Relaxed structures from a DFT study of In on Ti's site in TiC (Fm-3m)

They can include metastable forms and reference structures, such as a clean host or a free molecule. Learned potentials proposed many of the starting structures, and made any amorphous part.

A periodic cell (C64InTi63), relaxed in PBEsol:
128
Lattice="0 8.5862 8.5862 8.5862 0 8.5862 8.5862 8.5862 0" pbc="T T T"
C 2.143 2.147 2.145
Ti 4.293 2.15 2.148
C 4.291 4.295 2.148
Ti 6.436 4.292 2.148
C 6.439 6.442 2.145
Ti 2.152 0.001 2.154
Ti 8.584 6.433 2.154
C 8.584 8.588 2.263
Ti 4.291 0.001 4.293
Ti 2.146 2.15 4.295
Ti 6.436 2.15 4.29
C 4.291 2.15 4.293
C 2.147 4.295 4.293
Ti 4.291 4.295 4.293
C 6.435 4.295 4.293
Ti 8.584 4.295 4.293
C 4.291 6.439 4.293
Ti 6.436 6.439 4.295
C 8.584 6.436 4.302
Ti 10.733 6.439 4.295
C 6.432 8.588 4.302
Ti 8.584 8.588 4.309
C 10.736 8.588 4.302
C 8.584 10.74 4.302
Ti 6.43 0.001 6.431
C 6.439 2.147 6.44
Ti 4.289 2.15 6.437
Ti 8.584 2.156 6.431
Ti 2.146 4.292 6.437
C 4.291 4.295 6.437
Ti 6.436 4.297 6.437
C 8.584 4.304 6.434
Ti 10.733 4.297 6.437
C 2.143 6.442 6.44
Ti 4.293 6.439 6.437
C 6.436 6.44 6.438
Ti 8.584 6.439 6.437
C 10.732 6.44 6.438
Ti 12.875 6.439 6.437
C 4.3 8.588 6.434
Ti 6.435 8.588 6.437
Ti 10.733 8.588 6.437
C 12.868 8.588 6.434
C 6.436 10.735 6.438
Ti 8.584 10.736 6.437
C 10.732 10.735 6.438
C 8.584 12.872 6.433
C 8.584 8.588 6.451
In 8.584 0.002 8.586
Ti 6.43 2.156 8.586
Ti 10.738 2.156 8.586
C 8.584 2.265 8.586
Ti 4.291 4.295 8.586
C 6.432 4.304 8.586
Ti 8.584 4.311 8.586
C 10.736 4.304 8.586
Ti 12.877 4.295 8.586
Ti 2.152 6.433 8.586
C 4.3 6.436 8.586
Ti 6.435 6.439 8.586
Ti 10.733 6.439 8.586
C 12.868 6.436 8.586
Ti 15.016 6.433 8.586
C 8.584 6.453 8.586
C 2.261 8.588 8.586
Ti 4.307 8.588 8.586
C 6.45 8.588 8.586
Ti 8.584 8.588 8.586
C 10.718 8.588 8.586
Ti 12.861 8.588 8.586
C 14.907 8.588 8.586
C 4.3 10.74 8.586
Ti 6.435 10.736 8.586
C 8.584 10.722 8.586
Ti 10.733 10.736 8.586
C 12.868 10.74 8.586
C 6.432 12.872 8.586
Ti 8.584 12.864 8.586
C 10.736 12.872 8.586
C 8.584 14.911 8.586
Ti 8.584 2.156 10.74
C 8.584 4.304 10.738
Ti 10.733 4.297 10.734
C 6.436 6.44 10.733
Ti 8.584 6.439 10.734
C 10.732 6.44 10.733
Ti 12.875 6.439 10.734
C 4.3 8.588 10.738
Ti 6.435 8.588 10.734
C 8.584 8.588 10.72
Ti 10.733 8.588 10.734
C 12.868 8.588 10.738
Ti 15.016 8.588 10.74
C 6.436 10.735 10.733
Ti 8.584 10.736 10.734
C 10.732 10.735 10.733
Ti 12.875 10.736 10.734
C 15.025 10.733 10.731
C 8.584 12.872 10.738
Ti 10.733 12.878 10.734
C 12.877 12.881 10.735
Ti 15.022 12.883 10.734
C 10.729 15.028 10.731
Ti 12.879 15.025 10.734
Ti 8.584 4.295 12.879
C 8.584 6.436 12.87
Ti 10.733 6.439 12.877
C 6.432 8.588 12.87
Ti 8.584 8.588 12.862
C 10.736 8.588 12.87
Ti 12.877 8.588 12.879
C 8.584 10.74 12.87
Ti 10.733 10.736 12.877
C 12.877 10.737 12.879
Ti 15.022 10.736 12.881
C 10.733 12.881 12.879
Ti 12.877 12.881 12.879
C 15.021 12.881 12.879
C 12.877 15.025 12.879
Ti 15.022 15.025 12.877
C 8.584 8.588 14.909
Ti 8.584 6.433 15.017
Ti 10.738 8.588 15.017
C 10.729 10.733 15.027
Ti 12.879 10.736 15.023
C 12.877 12.881 15.023
Ti 15.022 12.879 15.023
C 15.025 15.029 15.026
